Relaxed surfaces of LiTa2Ti2N5 (R-3m)

Miller indices refer to the conventional cell with roughly a = 3.0 Å, c = 37.8 Å. A slab's termination, or an adsorbate's site, needn't be the most stable one. Unless it was free, the lattice is the bulk crystal's, which may come from another functional.

A (0001) slab (2 Li, 10 N, 4 Ta and 4 Ti atoms), relaxed in r2SCAN:
20
Lattice="3.0136 0 0 0 5.2196 0 0 0 27.6311" pbc="T T F"
Li 0 0.026 7.841
N 1.507 4.391 8.829
N 0 1.703 8.898
Ta 1.507 0.887 10.05
Ta 0 3.456 9.984
N 0 1.755 11.446
N 1.507 4.338 11.411
Ti 0 5.218 12.539
Ti 1.507 2.614 12.59
N 1.507 0.87 13.816
N 0 3.48 13.816
Ti 1.507 4.346 15.041
Ti 0 1.742 15.093
N 1.507 2.621 16.22
N 0 5.205 16.185
Ta 1.507 0.853 17.581
Ta 0 3.503 17.647
N 0 0.037 18.733
N 1.507 2.568 18.802
Li 0 1.714 19.79

A (0001) slab with Cl added as an adsorbate (1 Cl, 4 Li, 20 N, 8 Ta and 8 Ti atoms), relaxed in r2SCAN with the first 30 atoms held:
41
Lattice="3.0136 5.2196 0 -3.0136 5.2196 0 0 0 27.6311" pbc="T T F"
Li 0 0.026 6.591
Li 0 5.246 6.591
N 0 1.703 7.648
N -1.507 4.391 7.579
N 1.507 4.391 7.579
N 0 6.923 7.648
Ta 0 3.456 8.734
Ta 0 8.676 8.734
Ta -1.507 6.107 8.8
Ta 1.507 6.107 8.8
N 0 1.755 10.196
N -1.507 4.338 10.161
N 1.507 4.338 10.161
N 0 6.975 10.196
Ti -1.507 2.614 11.34
Ti 1.507 2.614 11.34
Ti 0 5.218 11.289
Ti 0 10.438 11.289
N 0 3.48 12.566
N -1.507 6.09 12.566
N 1.507 6.09 12.566
N 0 8.699 12.566
Ti 0 1.742 13.843
Ti -1.507 4.346 13.791
Ti 1.507 4.346 13.791
Ti 0 6.961 13.843
N 0 5.205 14.935
N 0 10.424 14.935
N -1.507 2.621 14.97
N 1.507 2.621 14.97
Ta 0.001 3.488 16.431
Ta -1.507 6.079 16.385
Ta 1.507 6.078 16.364
Ta -0.001 8.708 16.431
N 0 0.032 17.462
N 0 5.252 17.462
N -1.507 7.79 17.524
N 1.506 7.797 17.497
Li -0.117 1.645 18.984
Li 0.108 6.872 18.982
Cl 1.501 6.527 20.619

A (0001) slab with Cl added as an adsorbate (1 Cl, 4 Li, 20 N, 8 Ta and 8 Ti atoms), relaxed in r2SCAN with the first 30 atoms held:
41
Lattice="3.0136 5.2196 0 -3.0136 5.2196 0 0 0 27.6311" pbc="T T F"
Li 0 0.026 6.591
Li 0 5.246 6.591
N 0 1.703 7.648
N -1.507 4.391 7.579
N 1.507 4.391 7.579
N 0 6.923 7.648
Ta 0 3.456 8.734
Ta 0 8.676 8.734
Ta -1.507 6.107 8.8
Ta 1.507 6.107 8.8
N 0 1.755 10.196
N -1.507 4.338 10.161
N 1.507 4.338 10.161
N 0 6.975 10.196
Ti -1.507 2.614 11.34
Ti 1.507 2.614 11.34
Ti 0 5.218 11.289
Ti 0 10.438 11.289
N 0 3.48 12.566
N -1.507 6.09 12.566
N 1.507 6.09 12.566
N 0 8.699 12.566
Ti 0 1.742 13.843
Ti -1.507 4.346 13.791
Ti 1.507 4.346 13.791
Ti 0 6.961 13.843
N 0 5.205 14.935
N 0 10.424 14.935
N -1.507 2.621 14.97
N 1.507 2.621 14.97
Ta -1.512 6.082 16.376
Ta 1.512 6.082 16.376
Ta 0 8.706 16.395
Ta 0 3.475 16.464
N 0 5.248 17.448
N 0 0.01 17.494
N -1.481 7.803 17.497
N 1.481 7.803 17.497
Li 0 6.975 18.804
Li 0 0.335 19.527
Cl 0 5.72 20.56

A (0001) slab (4 Li, 20 N, 8 Ta and 8 Ti atoms), relaxed in r2SCAN with the first 30 atoms held:
40
Lattice="3.0136 5.2196 0 -3.0136 5.2196 0 0 0 27.6311" pbc="T T F"
Li 0 0.026 6.591
Li 0 5.246 6.591
N 0 1.703 7.648
N -1.507 4.391 7.579
N 1.507 4.391 7.579
N 0 6.923 7.648
Ta 0 3.456 8.734
Ta 0 8.676 8.734
Ta -1.507 6.107 8.8
Ta 1.507 6.107 8.8
N 0 1.755 10.196
N -1.507 4.338 10.161
N 1.507 4.338 10.161
N 0 6.975 10.196
Ti -1.507 2.614 11.34
Ti 1.507 2.614 11.34
Ti 0 5.218 11.289
Ti 0 10.438 11.289
N 0 3.48 12.566
N -1.507 6.09 12.566
N 1.507 6.09 12.566
N 0 8.699 12.566
Ti 0 1.742 13.843
Ti -1.507 4.346 13.791
Ti 1.507 4.346 13.791
Ti 0 6.961 13.843
N 0 5.205 14.935
N 0 10.424 14.935
N -1.507 2.621 14.97
N 1.507 2.621 14.97
Ta -1.507 6.073 16.33
Ta 1.507 6.072 16.329
Ta 0 3.503 16.397
Ta 0 8.722 16.397
N 0 0.037 17.482
N 0 5.257 17.482
N -1.507 7.789 17.552
N 1.507 7.789 17.552
Li 0 1.715 18.539
Li 0 6.935 18.539

A (0001) slab (4 Li, 20 N, 8 Ta and 8 Ti atoms), relaxed in HSE06+D4 with the first 30 atoms held:
40
Lattice="3.0136 5.2196 0 -3.0136 5.2196 0 0 0 27.6311" pbc="T T F"
Li 0 0.026 6.591
Li 0 5.246 6.591
N 0 1.703 7.648
N -1.507 4.391 7.579
N 1.507 4.391 7.579
N 0 6.923 7.648
Ta 0 3.456 8.734
Ta 0 8.676 8.734
Ta -1.507 6.107 8.8
Ta 1.507 6.107 8.8
N 0 1.755 10.196
N -1.507 4.338 10.161
N 1.507 4.338 10.161
N 0 6.975 10.196
Ti -1.507 2.614 11.34
Ti 1.507 2.614 11.34
Ti 0 5.218 11.289
Ti 0 10.438 11.289
N 0 3.48 12.566
N -1.507 6.09 12.566
N 1.507 6.09 12.566
N 0 8.699 12.566
Ti 0 1.742 13.843
Ti -1.507 4.346 13.791
Ti 1.507 4.346 13.791
Ti 0 6.961 13.843
N 0 5.205 14.935
N 0 10.424 14.935
N -1.507 2.621 14.97
N 1.507 2.621 14.97
Ta -1.507 6.076 16.304
Ta 1.507 6.076 16.304
Ta 0 3.508 16.373
Ta 0 8.728 16.373
N 0 0.043 17.448
N 0 5.263 17.448
N -1.507 7.786 17.518
N 1.507 7.786 17.518
Li 0 1.715 18.497
Li 0 6.935 18.497

A (0001) slab with Cl added as an adsorbate (1 Cl, 4 Li, 20 N, 8 Ta and 8 Ti atoms), relaxed in HSE06+D4 with the first 30 atoms held:
41
Lattice="3.0136 5.2196 0 -3.0136 5.2196 0 0 0 27.6311" pbc="T T F"
Li 0 0.026 6.591
Li 0 5.246 6.591
N 0 1.703 7.648
N -1.507 4.391 7.579
N 1.507 4.391 7.579
N 0 6.923 7.648
Ta 0 3.456 8.734
Ta 0 8.676 8.734
Ta -1.507 6.107 8.8
Ta 1.507 6.107 8.8
N 0 1.755 10.196
N -1.507 4.338 10.161
N 1.507 4.338 10.161
N 0 6.975 10.196
Ti -1.507 2.614 11.34
Ti 1.507 2.614 11.34
Ti 0 5.218 11.289
Ti 0 10.438 11.289
N 0 3.48 12.566
N -1.507 6.09 12.566
N 1.507 6.09 12.566
N 0 8.699 12.566
Ti 0 1.742 13.843
Ti -1.507 4.346 13.791
Ti 1.507 4.346 13.791
Ti 0 6.961 13.843
N 0 5.205 14.935
N 0 10.424 14.935
N -1.507 2.621 14.97
N 1.507 2.621 14.97
Ta 1.507 6.078 16.336
Ta 0.001 3.489 16.408
Ta -1.507 6.08 16.356
Ta 0 8.708 16.407
N 0.001 0.033 17.426
N -0.001 5.252 17.425
N -1.506 7.79 17.489
N 1.507 7.796 17.463
Li -0.12 1.631 18.943
Li 0.118 6.856 18.942
Cl 1.504 6.422 20.542
